Relaxed point defects in Mg2SbN3 (Cmc21)

Each is one defect in a periodic cell, named by the atoms that it adds and removes. Nearby atoms may have rearranged, and its site needn't be the most stable one. Unless it was free, the lattice is the bulk crystal's, which may come from another functional.

One N vacancy (Mg24N35Sb12, charge +2, atomic moments summing to 0.6 μB), loosely relaxed in r2SCAN+rVV10:
71
Lattice="10.2382 0 0 0 0 -10.6862 5.1191 8.8268 -5.3431" pbc="T T T"
N 11.892 7.803 -13.958
N 5.147 7.943 -14.004
N 8.594 7.778 -13.947
Mg 6.87 6.816 -13.352
Mg 13.617 6.85 -13.356
Sb 10.256 6.901 -13.384
N 6.767 1.019 -11.264
Mg 1.734 1.982 -11.273
N 5.103 3.848 -11.342
N 8.581 3.953 -11.277
N 10.237 6.794 -11.342
N 6.774 6.895 -11.284
N 13.7 6.911 -11.281
N 3.477 0.999 -11.241
N 11.881 3.986 -11.246
Sb 5.124 1.917 -10.71
Mg 8.495 1.98 -10.688
Mg 3.381 4.931 -10.685
Mg 6.852 4.923 -10.691
Sb 10.214 4.859 -10.711
Sb 5.125 7.769 -10.728
Mg 8.486 7.86 -10.692
Mg 11.98 7.871 -10.685
N 5.132 2.042 -8.666
N 10.219 4.983 -8.668
N 5.124 7.901 -8.683
N 8.647 1.931 -8.593
N 3.472 4.853 -8.607
N 6.765 4.863 -8.613
N 8.584 7.799 -8.62
N 11.893 7.799 -8.598
Mg 3.595 0.844 -7.953
Mg 6.882 0.941 -8.024
Sb 10.309 1.056 -8.013
Mg 8.479 3.921 -8.001
Sb 5.129 3.987 -8.029
Mg 6.864 6.837 -8.015
Mg 13.627 6.848 -8.018
Sb 10.231 6.935 -8.04
Mg 11.967 4.132 -7.949
N 10.255 0.914 -5.959
N 6.753 1.019 -5.958
N 5.109 3.856 -5.992
N 10.239 6.781 -5.999
N 3.439 1.048 -5.931
N 11.869 3.928 -5.926
N 8.565 3.963 -5.934
N 6.769 6.909 -5.936
N 13.704 6.899 -5.93
Sb 5.121 1.922 -5.364
Mg 8.476 1.988 -5.364
Sb 10.208 4.842 -5.371
Sb 5.118 7.778 -5.369
Mg 11.978 7.861 -5.352
Mg 3.374 4.925 -5.333
Mg 6.852 4.932 -5.334
Mg 8.495 7.847 -5.335
Mg 1.742 1.987 -5.22
N 8.565 1.915 -3.29
N 5.112 2.028 -3.326
N 3.471 4.874 -3.263
N 6.766 4.851 -3.262
N 10.232 4.967 -3.331
N 1.648 1.923 -3.084
Mg 3.422 0.918 -2.675
Mg 6.853 0.954 -2.67
Sb 10.179 0.998 -2.716
Mg 8.484 3.889 -2.675
Sb 5.116 3.979 -2.699
Mg 11.973 3.964 -2.68
N 10.2 0.89 -0.664

One Mg vacancy (Mg23N36Sb12, charge -1, atomic moments summing to 0.7 μB), loosely relaxed in r2SCAN+rVV10:
71
Lattice="10.2382 0 0 0 0 -10.6862 5.1191 8.8268 -5.3431" pbc="T T T"
N 11.887 7.801 -13.951
N 5.117 7.903 -14.035
N 8.589 7.779 -13.95
Mg 6.858 6.837 -13.357
Mg 13.606 6.815 -13.36
Sb 10.243 6.905 -13.372
N 6.788 1.036 -11.271
N 5.13 3.861 -11.342
N 8.585 3.991 -11.283
N 11.917 4.102 -11.313
N 10.196 6.832 -11.336
N 6.76 6.92 -11.281
N 13.714 6.912 -11.283
Sb 5.137 1.921 -10.706
Mg 8.517 2.01 -10.697
Sb 10.268 4.849 -10.739
Mg 3.38 4.928 -10.684
Mg 6.87 4.943 -10.689
Sb 5.111 7.806 -10.708
Mg 8.481 7.881 -10.684
Mg 11.976 7.854 -10.692
N 5.142 2.037 -8.663
N 10.227 4.994 -8.678
N 5.118 7.929 -8.67
N 8.591 1.933 -8.619
N 3.496 4.882 -8.61
N 6.778 4.865 -8.61
N 8.576 7.819 -8.607
N 11.886 7.811 -8.607
N 1.699 1.921 -8.337
Sb 10.222 1.014 -8.075
Mg 11.988 3.936 -8.081
Mg 3.426 0.925 -8.029
Mg 6.881 0.95 -8.018
Mg 8.506 3.907 -8.023
Sb 5.129 3.984 -8.042
Mg 6.855 6.847 -8.018
Sb 10.228 6.932 -8.046
Mg 13.616 6.851 -8.005
N 10.214 0.908 -6.026
N 5.127 3.839 -5.999
N 11.886 3.974 -5.98
N 10.229 6.795 -6.001
N 3.489 1.02 -5.941
N 6.784 1.018 -5.94
N 8.587 3.966 -5.944
N 6.75 6.886 -5.946
N 13.685 6.861 -5.928
Sb 5.135 1.896 -5.365
Mg 1.734 1.984 -5.419
Sb 10.242 4.848 -5.383
Mg 3.372 4.903 -5.351
Sb 5.095 7.788 -5.402
Mg 8.505 1.988 -5.341
Mg 6.862 4.924 -5.343
Mg 8.462 7.843 -5.326
Mg 11.983 7.873 -5.347
N 1.641 1.919 -3.331
N 8.603 1.929 -3.276
N 5.13 2.024 -3.322
N 3.473 4.838 -3.28
N 6.773 4.858 -3.264
N 10.247 4.969 -3.342
Mg 3.34 0.979 -2.668
Mg 6.888 0.96 -2.661
Sb 10.255 1.054 -2.661
Mg 8.505 3.896 -2.672
Sb 5.122 3.973 -2.702
Mg 11.987 3.863 -2.634
N 10.086 0.844 -0.678
N 3.592 0.917 -0.627

One Sb vacancy (Mg24N36Sb11, charge -5), loosely relaxed in r2SCAN+rVV10:
71
Lattice="10.2382 0 0 0 0 -10.6862 5.1191 8.8268 -5.3431" pbc="T T T"
N 5.118 7.667 -14.033
N 8.599 7.779 -13.947
N 11.878 7.777 -13.943
Mg 6.819 6.867 -13.383
Sb 10.238 6.906 -13.37
Mg 13.659 6.862 -13.385
N 5.12 3.84 -11.331
N 8.587 3.994 -11.316
N 11.886 3.981 -11.309
N 10.239 6.785 -11.319
N 6.771 6.867 -11.291
N 13.701 6.866 -11.294
Sb 5.119 1.877 -10.688
Sb 10.238 4.814 -10.694
Mg 3.368 4.907 -10.66
Mg 6.871 4.908 -10.656
Sb 5.116 7.811 -10.747
Mg 8.47 7.849 -10.693
Mg 12.006 7.852 -10.696
Mg 1.681 1.946 -10.583
Mg 8.549 1.948 -10.632
N 5.12 1.997 -8.651
N 8.407 2.021 -8.679
N 10.246 5.008 -8.655
N 5.124 7.792 -8.67
N 1.806 2.011 -8.622
N 3.498 4.909 -8.592
N 6.76 4.903 -8.587
N 8.584 7.814 -8.62
N 11.902 7.812 -8.622
Sb 5.126 3.953 -8.068
Mg 3.297 0.962 -8.028
Mg 6.945 0.958 -8.027
Mg 8.504 3.83 -8.031
Mg 11.999 3.841 -8.034
Mg 6.836 6.856 -7.976
Sb 10.243 6.944 -8.045
Mg 13.649 6.857 -7.975
N 5.119 3.839 -6.004
N 10.237 6.828 -5.996
N 3.486 0.98 -5.933
N 6.751 0.987 -5.929
N 8.573 4.025 -5.933
N 11.908 4.03 -5.938
N 6.766 6.934 -5.939
N 13.708 6.934 -5.937
Mg 1.71 1.976 -5.523
Mg 8.512 1.984 -5.473
N 10.226 0.928 -5.355
Sb 5.115 1.887 -5.382
Sb 10.241 4.865 -5.384
Mg 3.396 4.978 -5.343
Mg 6.845 4.978 -5.346
Sb 5.119 7.88 -5.272
Mg 8.459 7.892 -5.334
Mg 12.015 7.891 -5.331
N 1.709 1.965 -3.319
N 5.121 2.033 -3.335
N 8.536 1.969 -3.295
N 3.453 4.825 -3.264
N 6.788 4.829 -3.267
N 10.242 4.965 -3.331
Sb 10.244 1.001 -3.005
Mg 3.355 0.98 -2.689
Mg 6.882 0.976 -2.695
Mg 8.502 3.88 -2.68
Mg 11.979 3.869 -2.678
Sb 5.122 3.985 -2.701
N 10.239 0.911 -0.84
N 6.742 1.005 -0.651
N 3.483 1.012 -0.638

One interstitial N atom (Mg24N37Sb12, charge +1), loosely relaxed in r2SCAN+rVV10:
73
Lattice="10.2382 0 0 0 0 -10.6862 5.1191 8.8268 -5.3431" pbc="T T T"
N 5.075 7.906 -13.984
N 8.589 7.769 -13.941
N 11.869 7.806 -13.947
Mg 6.837 6.839 -13.354
Sb 10.241 6.898 -13.375
Mg 13.585 6.827 -13.349
N 6.773 1.039 -11.267
Mg 1.806 1.985 -11.274
N 5.088 3.86 -11.34
N 8.57 3.97 -11.269
N 11.855 4.028 -11.347
N 10.214 6.802 -11.336
N 6.736 6.909 -11.282
N 13.672 6.904 -11.273
Sb 5.117 1.917 -10.728
Mg 8.491 1.996 -10.682
Mg 3.353 4.924 -10.661
Mg 6.845 4.933 -10.683
Sb 10.207 4.863 -10.712
Sb 5.085 7.754 -10.686
Mg 8.459 7.866 -10.707
Mg 11.955 7.877 -10.679
N 2.091 2.683 -9.155
N 1.777 1.526 -8.956
N 5.121 2.055 -8.677
N 10.21 5.02 -8.668
N 8.554 1.94 -8.597
N 6.769 4.882 -8.607
N 3.532 4.996 -8.583
N 8.555 7.806 -8.646
N 11.866 7.824 -8.595
N 5.117 7.922 -8.65
Mg 3.566 0.852 -7.985
Mg 6.835 0.959 -8.023
Mg 8.478 3.922 -8.011
Sb 5.124 4.009 -8.044
Mg 6.851 6.851 -7.994
Mg 13.623 6.93 -7.978
Sb 10.201 6.966 -8.041
Sb 10.113 0.98 -7.931
Mg 11.999 4.288 -7.935
N 6.728 1.022 -5.953
N 5.099 3.871 -6.004
N 10.215 6.795 -6
N 10.177 0.901 -5.889
N 3.421 1.05 -5.947
N 8.551 3.966 -5.938
N 11.859 3.955 -5.93
N 6.745 6.927 -5.914
N 13.687 6.936 -5.912
Sb 5.098 1.931 -5.39
Sb 10.191 4.855 -5.382
Sb 5.099 7.814 -5.35
Mg 1.713 1.992 -5.264
Mg 8.425 2.002 -5.32
Mg 6.838 4.946 -5.333
Mg 3.375 4.952 -5.341
Mg 8.476 7.878 -5.329
Mg 11.958 7.887 -5.337
N 5.114 2.049 -3.354
N 8.549 1.94 -3.261
N 3.461 4.867 -3.282
N 6.75 4.867 -3.259
N 10.212 4.97 -3.344
N 1.641 1.933 -3.123
Mg 3.427 0.933 -2.743
Mg 6.836 0.974 -2.656
Sb 10.174 1.026 -2.721
Mg 8.468 3.91 -2.659
Sb 5.101 3.988 -2.698
Mg 11.957 3.968 -2.737
N 10.215 0.923 -0.672
N 3.546 0.968 -0.691

One interstitial N atom (Mg24N37Sb12, charge +3), loosely relaxed in r2SCAN+rVV10:
73
Lattice="10.2382 0 0 0 0 -10.6862 5.1191 8.8268 -5.3431" pbc="T T T"
N 5.149 7.931 -14.016
N 8.593 7.837 -13.917
N 11.906 7.807 -13.949
Mg 6.881 6.834 -13.361
Sb 10.255 6.94 -13.394
Mg 13.605 6.826 -13.343
Mg 1.824 1.815 -11.527
N 6.82 1.045 -11.278
N 5.103 3.844 -11.342
N 8.603 3.954 -11.268
N 10.303 6.777 -11.337
N 6.783 6.894 -11.297
N 13.692 6.853 -11.261
Sb 5.167 1.907 -10.723
Mg 8.537 1.982 -10.664
Mg 6.843 4.921 -10.704
Sb 5.124 7.726 -10.725
Mg 8.493 7.889 -10.746
Mg 12.005 7.887 -10.66
Mg 3.467 4.907 -10.572
Sb 10.109 4.933 -10.584
N 11.875 3.661 -10.496
N 11.224 2.872 -9.609
N 1.624 2.028 -8.804
N 5.129 2.06 -8.685
N 8.579 7.807 -8.681
N 5.126 7.903 -8.698
N 8.559 1.944 -8.581
N 6.767 4.886 -8.637
N 10.211 5.059 -8.563
N 11.901 7.835 -8.585
N 3.477 4.89 -8.515
Mg 3.461 0.988 -8.058
Mg 6.83 0.952 -8.021
Sb 10.111 0.977 -7.998
Mg 8.458 3.929 -7.993
Sb 5.15 3.993 -8.027
Mg 6.881 6.85 -8.02
Mg 13.624 6.882 -7.996
Sb 10.226 7.021 -8.008
Mg 11.999 4.165 -7.767
N 10.247 0.89 -5.985
N 6.747 1.009 -5.96
N 3.436 1.066 -5.976
N 5.129 3.862 -5.997
N 10.241 6.829 -5.974
N 8.54 3.97 -5.943
N 6.79 6.92 -5.933
N 13.711 6.922 -5.925
N 11.857 3.952 -5.701
Sb 5.122 1.924 -5.394
Mg 8.446 2 -5.37
Sb 10.135 4.905 -5.367
Sb 5.131 7.788 -5.392
Mg 1.731 1.913 -5.266
Mg 6.84 4.944 -5.322
Mg 3.449 4.973 -5.344
Mg 8.501 7.873 -5.31
Mg 12.001 7.894 -5.336
N 5.131 2.049 -3.359
N 8.559 1.96 -3.315
Mg 11.967 3.937 -3.305
N 3.481 4.875 -3.252
N 10.189 5.005 -3.322
N 6.764 4.87 -3.25
N 1.647 1.915 -3.04
Mg 3.49 0.914 -2.766
Sb 10.132 0.993 -2.752
Mg 6.859 0.988 -2.67
Mg 8.483 3.915 -2.666
Sb 5.124 3.977 -2.696
N 10.212 0.882 -0.716
N 3.584 0.955 -0.669

One interstitial N atom (Mg24N37Sb12, charge -1), loosely relaxed in r2SCAN+rVV10:
73
Lattice="10.2382 0 0 0 0 -10.6862 5.1191 8.8268 -5.3431" pbc="T T T"
N 5.067 7.856 -13.974
N 8.584 7.781 -13.934
N 11.873 7.771 -13.894
Mg 13.564 6.748 -13.283
Mg 6.855 6.834 -13.331
Sb 10.217 6.879 -13.336
N 11.913 4.609 -11.752
N 5.081 3.854 -11.329
N 8.615 3.948 -11.274
N 6.756 6.912 -11.255
N 10.128 6.855 -11.293
N 6.769 1.026 -11.234
N 13.714 6.899 -11.208
Sb 5.102 1.906 -10.699
Mg 8.52 1.984 -10.661
Mg 6.877 4.918 -10.7
Sb 10.252 4.857 -10.681
Sb 5.113 7.785 -10.658
Mg 11.948 7.841 -10.69
Mg 3.334 4.921 -10.588
Mg 8.452 7.891 -10.635
Mg 1.755 1.721 -10.53
N 11.884 3.653 -10.405
N 5.112 2.023 -8.653
N 8.586 1.898 -8.585
N 6.792 4.854 -8.621
N 10.159 5.047 -8.619
N 8.538 7.843 -8.566
N 11.864 7.825 -8.606
N 5.126 7.919 -8.617
N 1.662 1.761 -8.45
N 3.526 4.91 -8.487
Mg 11.968 3.864 -8.213
Mg 6.857 0.931 -7.996
Sb 10.2 0.969 -7.983
Mg 8.495 3.888 -8.008
Sb 5.154 3.974 -8.024
Mg 6.855 6.822 -7.978
Mg 13.594 6.878 -7.999
Sb 10.201 6.964 -8.033
Mg 3.413 0.9 -7.938
N 5.16 3.826 -5.987
N 11.859 3.956 -5.995
N 10.225 6.815 -5.995
N 10.201 0.896 -5.942
N 3.478 1.032 -5.883
N 6.775 1.009 -5.919
N 8.56 3.946 -5.935
N 6.743 6.876 -5.894
N 13.653 6.925 -5.936
Mg 3.378 4.913 -5.484
Mg 1.724 1.983 -5.405
Sb 10.217 4.859 -5.432
Sb 5.135 1.895 -5.335
Mg 8.483 1.978 -5.306
Mg 6.863 4.908 -5.291
Sb 5.075 7.74 -5.334
Mg 8.494 7.824 -5.313
Mg 11.952 7.867 -5.287
N 3.53 4.862 -3.421
N 10.195 4.977 -3.404
N 1.645 1.918 -3.291
N 5.131 2.026 -3.291
N 8.59 1.906 -3.227
N 6.784 4.846 -3.212
Mg 11.992 3.931 -2.926
Mg 3.361 0.978 -2.654
Sb 10.252 1.037 -2.671
Mg 8.521 3.889 -2.655
Sb 5.106 3.981 -2.698
Mg 6.866 0.953 -2.627
N 10.235 0.856 -0.628
N 3.492 0.956 -0.584

One interstitial N atom (Mg24N37Sb12, charge -3), loosely relaxed in r2SCAN+rVV10:
73
Lattice="10.2382 0 0 0 0 -10.6862 5.1191 8.8268 -5.3431" pbc="T T T"
N 8.579 7.794 -13.972
N 5.157 7.908 -13.959
N 11.891 7.731 -13.91
Mg 6.872 6.82 -13.365
Mg 13.641 6.789 -13.446
Sb 10.216 6.903 -13.388
N 5.246 3.881 -11.614
N 11.803 4 -11.508
N 8.55 3.969 -11.269
N 10.206 6.787 -11.338
N 13.708 6.838 -11.298
N 6.755 6.909 -11.278
N 6.651 1.115 -11.232
Mg 3.415 4.792 -10.976
Sb 10.226 4.827 -10.758
Mg 8.434 1.972 -10.688
Mg 6.806 4.908 -10.715
Sb 5.091 7.758 -10.69
Mg 8.479 7.848 -10.68
Mg 11.995 7.793 -10.653
Mg 1.945 2.137 -10.58
Sb 4.97 2.053 -10.571
N 3.604 3.33 -9.625
N 6.644 4.813 -8.655
N 10.266 4.93 -8.701
N 8.6 1.874 -8.618
N 8.557 7.73 -8.613
N 11.849 7.845 -8.582
N 5.101 7.957 -8.647
N 5.345 1.837 -8.467
N 1.636 1.88 -8.516
Sb 4.92 3.892 -8.133
Mg 8.404 3.86 -8.084
Sb 10.234 6.882 -8.052
Mg 3.447 0.984 -8.047
Sb 10.235 1.024 -7.995
Mg 12.139 3.89 -8.046
Mg 6.787 6.774 -8.033
Mg 6.97 0.854 -7.931
Mg 13.59 7.041 -7.836
N 3.461 5.132 -7.694
N 3.491 0.961 -5.954
N 5.196 3.747 -5.998
N 8.559 3.931 -6.007
N 10.222 6.765 -6.011
N 6.729 6.919 -5.958
N 6.86 0.913 -5.867
N 10.206 0.875 -5.95
N 11.831 3.896 -5.877
N 13.654 7.173 -5.755
Mg 3.4 4.998 -5.613
Sb 5.178 1.84 -5.454
Mg 6.835 4.909 -5.45
Mg 1.77 1.931 -5.387
Sb 10.2 4.812 -5.405
Mg 8.477 7.864 -5.375
Mg 8.494 1.977 -5.293
Sb 5.146 7.89 -5.321
Mg 11.882 7.997 -5.276
N 5.132 1.982 -3.415
N 3.505 4.858 -3.418
N 6.83 4.888 -3.392
N 10.188 4.969 -3.362
N 1.7 1.886 -3.322
N 8.602 1.923 -3.21
Mg 11.994 3.905 -2.876
Sb 5.171 3.952 -2.895
Mg 3.418 0.921 -2.677
Sb 10.293 1.082 -2.663
Mg 8.472 3.906 -2.661
Mg 6.807 0.997 -2.602
N 3.488 0.949 -0.644
N 10.315 1.012 -0.617

One interstitial N atom (Mg24N37Sb12, charge +2, atomic moments summing to 0.7 μB), loosely relaxed in r2SCAN+rVV10:
73
Lattice="10.2382 0 0 0 0 -10.6862 5.1191 8.8268 -5.3431" pbc="T T T"
N 5.07 7.849 -14.012
N 11.878 7.82 -13.954
N 8.598 7.773 -13.949
Mg 6.865 6.821 -13.358
Mg 13.562 6.789 -13.359
Sb 10.249 6.9 -13.385
N 6.764 1.043 -11.273
Mg 1.773 1.988 -11.291
N 5.098 3.871 -11.345
N 8.586 3.971 -11.277
N 11.874 4.011 -11.296
N 10.231 6.807 -11.345
N 6.764 6.909 -11.29
N 13.691 6.94 -11.292
Sb 5.113 1.929 -10.736
Mg 8.486 1.999 -10.724
Mg 6.859 4.928 -10.69
Sb 10.216 4.873 -10.711
Mg 3.372 4.956 -10.687
Sb 5.119 7.743 -10.692
Mg 8.481 7.873 -10.699
Mg 11.962 7.896 -10.689
N 1.906 2.592 -8.965
N 1.654 1.452 -8.765
N 5.095 2.072 -8.69
N 10.215 5.032 -8.671
N 5.129 7.929 -8.664
N 8.558 1.953 -8.628
N 6.773 4.879 -8.615
N 3.526 4.986 -8.615
N 8.558 7.821 -8.638
N 11.871 7.828 -8.607
Mg 3.604 0.835 -7.959
Mg 6.793 0.978 -8.04
Mg 8.489 3.947 -8.008
Sb 5.121 4.019 -8.046
Mg 6.866 6.847 -8.001
Mg 13.623 6.929 -8.007
Sb 10.204 6.98 -8.045
Sb 9.942 0.833 -7.928
Mg 12.004 4.362 -7.907
N 10.228 0.918 -5.964
N 6.746 1.042 -5.969
N 5.102 3.879 -6.008
N 10.22 6.804 -6.003
N 3.442 1.053 -5.94
N 8.565 3.971 -5.943
N 11.868 3.973 -5.926
N 6.755 6.924 -5.921
N 13.677 6.925 -5.937
Sb 5.112 1.942 -5.384
Sb 10.201 4.865 -5.377
Sb 5.094 7.787 -5.397
Mg 1.751 2.019 -5.267
Mg 8.437 2.023 -5.319
Mg 3.381 4.948 -5.333
Mg 6.846 4.941 -5.339
Mg 8.485 7.877 -5.335
Mg 11.957 7.89 -5.348
N 8.56 1.938 -3.271
N 5.119 2.049 -3.348
N 3.463 4.851 -3.279
N 6.76 4.864 -3.268
N 10.225 4.972 -3.339
N 1.644 1.937 -3.12
Mg 3.431 0.942 -2.721
Mg 6.84 0.974 -2.664
Sb 10.18 1.03 -2.72
Mg 8.478 3.915 -2.666
Sb 5.114 3.988 -2.701
Mg 11.963 3.966 -2.719
N 10.212 0.913 -0.665
N 3.509 0.997 -0.641

One interstitial N atom (Mg24N37Sb12, charge -2, atomic moments summing to 0.7 μB), loosely relaxed in r2SCAN+rVV10:
73
Lattice="10.2382 0 0 0 0 -10.6862 5.1191 8.8268 -5.3431" pbc="T T T"
N 8.584 7.797 -13.975
N 5.13 7.884 -13.984
N 11.904 7.722 -13.926
Mg 6.873 6.823 -13.373
Mg 13.636 6.773 -13.414
Sb 10.222 6.905 -13.396
N 5.219 3.871 -11.551
N 11.803 3.985 -11.489
N 3.477 1.013 -11.282
N 8.553 3.966 -11.271
N 10.207 6.789 -11.346
N 13.706 6.84 -11.28
N 6.759 6.906 -11.286
N 6.671 1.086 -11.249
Mg 3.391 4.806 -10.939
Sb 10.225 4.832 -10.758
Mg 8.444 1.971 -10.692
Mg 6.822 4.916 -10.708
Sb 5.099 7.76 -10.698
Mg 11.985 7.81 -10.674
Mg 8.479 7.859 -10.683
Sb 5.023 2.04 -10.578
Mg 1.89 2.131 -10.568
N 3.549 3.449 -9.476
N 10.272 4.94 -8.701
N 5.118 7.957 -8.66
N 8.597 1.877 -8.622
N 6.68 4.825 -8.642
N 8.565 7.761 -8.605
N 11.84 7.856 -8.607
N 5.349 1.839 -8.529
N 1.62 1.861 -8.518
Mg 3.436 0.984 -8.056
Sb 5.005 3.876 -8.102
Mg 8.438 3.863 -8.077
Sb 10.234 6.891 -8.058
Mg 6.97 0.847 -7.956
Sb 10.221 0.999 -8.008
Mg 12.104 3.866 -8.023
Mg 6.811 6.792 -8.03
Mg 13.59 7.082 -7.914
N 3.474 5.146 -7.782
N 10.2 0.871 -5.964
N 3.487 0.978 -5.966
N 5.177 3.759 -6.009
N 8.565 3.934 -5.999
N 10.227 6.774 -6.016
N 6.749 6.917 -5.956
N 6.838 0.937 -5.892
N 11.838 3.904 -5.889
N 13.669 7.074 -5.835
Mg 3.386 4.956 -5.563
Sb 5.162 1.843 -5.429
Mg 1.756 1.931 -5.39
Sb 10.203 4.822 -5.405
Mg 6.847 4.911 -5.43
Mg 8.486 7.884 -5.37
Mg 8.493 1.977 -5.306
Sb 5.139 7.851 -5.344
Mg 11.91 7.957 -5.3
N 5.128 1.988 -3.395
N 3.502 4.842 -3.394
N 6.815 4.875 -3.366
N 10.193 4.969 -3.365
N 1.694 1.887 -3.32
N 8.601 1.919 -3.223
Sb 5.164 3.948 -2.852
Mg 11.985 3.897 -2.854
Mg 3.407 0.941 -2.654
Sb 10.286 1.077 -2.67
Mg 8.48 3.901 -2.664
Mg 6.817 0.995 -2.617
N 10.29 0.975 -0.623

One interstitial Sb atom (Mg24N36Sb13, charge +5), loosely relaxed in r2SCAN+rVV10:
73
Lattice="10.2382 0 0 0 0 -10.6862 5.1191 8.8268 -5.3431" pbc="T T T"
N 8.583 7.713 -14.05
N 11.919 7.828 -14.011
N 5.239 7.99 -13.973
N 3.503 4.899 -13.637
Sb 10.271 6.964 -13.462
Mg 13.665 6.995 -13.367
Mg 6.897 6.822 -13.344
N 8.498 3.934 -11.376
Mg 3.379 4.977 -11.371
N 10.207 6.892 -11.424
Mg 1.712 1.966 -11.3
N 5.152 3.853 -11.326
N 6.772 6.919 -11.272
N 13.697 6.966 -11.303
N 11.798 4.032 -11.234
N 3.509 0.993 -11.055
Sb 10.052 4.964 -10.885
Mg 8.464 7.938 -10.787
Sb 5.233 1.92 -10.747
Mg 6.862 4.958 -10.72
Sb 5.109 7.76 -10.689
Mg 11.995 7.845 -10.668
Mg 8.513 1.992 -10.642
Mg 11.922 4.01 -9.207
Mg 3.378 0.858 -8.808
N 10.185 5.014 -8.834
N 5.177 2.037 -8.692
N 8.642 7.87 -8.681
N 8.651 1.935 -8.563
N 6.863 4.922 -8.63
N 11.957 7.749 -8.602
N 5.09 7.839 -8.645
N 1.736 2.104 -8.409
N 3.386 4.564 -8.253
Sb 5.308 3.952 -8.107
Mg 6.904 6.914 -8.061
Sb 10.268 6.91 -8.13
Mg 6.899 0.941 -8.027
Mg 8.587 3.913 -8.041
Sb 10.269 1.061 -7.946
Mg 13.607 6.747 -7.909
Sb 2.805 3.032 -6.913
N 4.888 3.744 -6.05
N 10.316 6.722 -6.082
N 6.762 0.993 -5.95
N 8.616 3.929 -5.971
N 6.777 6.908 -6.002
N 10.274 0.906 -5.922
N 3.353 1.288 -5.912
N 13.756 6.887 -5.844
Mg 8.504 1.952 -5.36
N 11.982 3.826 -5.423
Sb 10.208 4.851 -5.361
Mg 6.906 4.97 -5.392
Mg 8.545 7.732 -5.436
Mg 12.017 7.872 -5.383
Sb 5.194 1.863 -5.269
Sb 5.172 7.791 -5.325
Mg 3.429 5.092 -4.988
Mg 1.587 1.763 -4.831
N 6.777 4.867 -3.359
N 8.581 1.9 -3.311
N 5.126 2.001 -3.257
N 10.237 4.991 -3.345
N 1.628 1.827 -2.829
Mg 8.482 3.872 -2.752
Mg 6.904 0.902 -2.672
Mg 11.92 3.912 -2.735
Sb 5.215 3.957 -2.679
Sb 10.097 0.92 -2.609
Mg 3.459 0.892 -2.526
N 10.175 0.882 -0.587
N 6.836 1.01 -0.618

One interstitial Sb atom (Mg24N36Sb13, charge +3), loosely relaxed in r2SCAN+rVV10:
73
Lattice="10.2382 0 0 0 0 -10.6862 5.1191 8.8268 -5.3431" pbc="T T T"
N 8.572 7.707 -14.069
N 11.888 7.833 -14.003
N 5.167 7.904 -13.994
Mg 13.616 6.911 -13.381
Sb 10.246 6.952 -13.446
Mg 6.886 6.827 -13.338
N 5.19 3.865 -11.381
N 10.189 6.87 -11.402
N 8.535 3.924 -11.343
N 6.777 6.922 -11.26
N 13.695 7.018 -11.348
N 11.867 4.061 -11.163
N 3.541 0.99 -11.075
Mg 1.707 1.968 -11.136
Mg 3.504 5.036 -10.942
Sb 5.254 1.953 -10.762
Sb 10.103 4.935 -10.836
Mg 6.877 4.952 -10.683
Sb 5.112 7.789 -10.709
Mg 8.469 7.92 -10.698
Mg 11.97 7.859 -10.689
Mg 8.484 1.984 -10.623
Mg 12.027 4.077 -9.087
Mg 3.408 0.848 -8.897
N 3.609 4.959 -8.837
N 10.207 4.99 -8.784
N 5.168 2.066 -8.724
N 5.137 7.918 -8.666
N 8.575 1.917 -8.554
N 1.618 1.956 -8.595
N 6.849 4.875 -8.613
N 8.636 7.84 -8.595
N 11.928 7.779 -8.622
Sb 5.182 4.027 -8.106
Mg 6.887 6.859 -8.061
Sb 10.279 6.893 -8.091
Mg 6.837 0.955 -8.007
Sb 10.188 0.992 -8.017
Mg 8.543 3.903 -8.021
Mg 13.645 6.82 -8.02
Sb 2.701 2.766 -6.965
N 10.285 0.921 -5.973
N 5.133 3.872 -5.998
N 8.617 3.928 -5.952
N 10.33 6.693 -6.048
N 6.77 6.901 -6.001
N 6.725 0.999 -5.933
N 13.727 6.855 -5.928
N 3.32 1.189 -5.729
N 11.922 3.738 -5.457
Mg 8.546 7.716 -5.47
Mg 8.491 1.951 -5.381
Mg 6.899 4.941 -5.391
Mg 12.015 7.857 -5.385
Sb 5.174 1.945 -5.292
Sb 10.224 4.806 -5.331
Sb 5.139 7.735 -5.345
Mg 3.432 4.989 -5.156
Mg 1.549 1.778 -4.753
N 8.594 1.913 -3.317
N 5.128 2.037 -3.273
N 6.804 4.883 -3.33
N 10.257 4.978 -3.303
N 3.5 4.894 -3.113
N 1.626 1.871 -2.753
Mg 6.887 0.93 -2.707
Mg 8.484 3.881 -2.722
Sb 5.192 4.004 -2.712
Sb 10.107 0.959 -2.561
Mg 11.985 3.952 -2.623
Mg 3.456 0.914 -2.526
N 6.835 0.996 -0.649
N 10.154 0.858 -0.547
